Relaxed surfaces of Sc4TiN5 (I4/m)

Miller indices refer to the conventional cell with roughly a = 7.0 Å, c = 4.4 Å. A slab's termination, or an adsorbate's site, needn't be the most stable one. Unless it was free, the lattice is the bulk crystal's, which may come from another functional.

A (001) slab (25 N, 20 Sc and 5 Ti atoms), relaxed in r2SCAN:
50
Lattice="7.0072 0 0 0 7.0072 0 0 0 23.7806" pbc="T T F"
N 0 0 7.543
Sc 4.897 0.733 7.494
N 2.832 1.484 7.466
Sc 0.733 2.11 7.494
N 5.523 2.832 7.466
N 1.484 4.176 7.466
Sc 6.274 4.897 7.494
N 4.176 5.523 7.466
Sc 2.11 6.274 7.494
Ti 3.504 3.504 7.67
Ti 0 0 9.645
N 4.96 0.684 9.642
N 0.684 2.047 9.642
N 3.504 3.504 9.645
N 6.323 4.96 9.642
N 2.047 6.323 9.642
Sc 2.798 1.391 9.695
Sc 5.617 2.798 9.695
Sc 1.391 4.209 9.695
Sc 4.209 5.617 9.695
N 0 0 11.89
Sc 4.918 0.698 11.89
N 2.821 1.452 11.89
Sc 0.698 2.089 11.89
N 5.555 2.821 11.89
Ti 3.504 3.504 11.89
N 1.452 4.186 11.89
Sc 6.309 4.918 11.89
N 4.186 5.555 11.89
Sc 2.089 6.309 11.89
Ti 0 0 14.136
N 4.96 0.684 14.139
Sc 2.798 1.391 14.086
N 0.684 2.047 14.139
Sc 5.617 2.798 14.086
N 3.504 3.504 14.135
Sc 1.391 4.209 14.086
N 6.323 4.96 14.139
Sc 4.209 5.617 14.086
N 2.047 6.323 14.139
Ti 3.504 3.504 16.111
N 0 0 16.237
Sc 4.897 0.733 16.286
N 2.832 1.484 16.314
Sc 0.733 2.11 16.286
N 5.523 2.832 16.314
N 1.484 4.176 16.314
Sc 6.274 4.897 16.286
N 4.176 5.523 16.314
Sc 2.11 6.274 16.286

A (310) slab (25 N, 20 Sc and 5 Ti atoms), relaxed in r2SCAN:
50
Lattice="4.4403 0 0 2.2201 11.0794 0 0 0 23.8989" pbc="T T F"
N 4.44 0.119 7.52
N 4.44 4.294 7.524
N 2.22 6.648 7.481
Sc 4.44 6.653 7.542
Sc 2.22 0.04 7.568
N 2.22 2.215 7.584
Sc 2.22 4.388 7.562
Sc 2.22 8.867 7.563
N 4.44 8.873 7.608
Ti 4.44 2.216 7.725
N 4.44 2.213 9.673
Sc 2.22 6.652 9.722
N 4.44 6.696 9.687
N 2.22 8.868 9.697
Ti 4.44 8.87 9.724
N 4.44 11.024 9.721
Sc 2.22 2.218 9.777
N 2.22 4.429 9.765
Sc 4.44 4.456 9.76
Sc 2.22 11.05 9.764
Ti 2.22 4.432 11.949
N 4.44 4.432 11.949
N 2.22 6.586 11.932
Sc 4.44 6.644 11.922
Sc 2.22 8.862 11.936
N 4.44 8.862 11.88
N 0 0.002 12.019
Sc 2.22 0.001 11.963
Sc 4.44 2.22 11.976
N 2.22 2.278 11.967
N 2.22 4.434 14.134
Sc 4.44 4.407 14.139
Sc 2.22 6.646 14.121
Sc 4.44 8.893 14.135
Sc 2.22 2.212 14.177
N 4.44 2.168 14.212
N 4.44 6.65 14.225
N 2.22 8.919 14.178
Ti 2.22 11.073 14.175
N 4.44 11.075 14.202
Ti 4.44 6.647 16.174
Sc 2.22 4.476 16.336
N 2.22 6.649 16.315
Sc 2.22 8.823 16.331
N 2.22 11.069 16.291
Sc 4.44 11.076 16.335
N 2.22 2.216 16.417
Sc 4.44 2.211 16.357
N 4.44 4.569 16.375
N 4.44 8.744 16.379
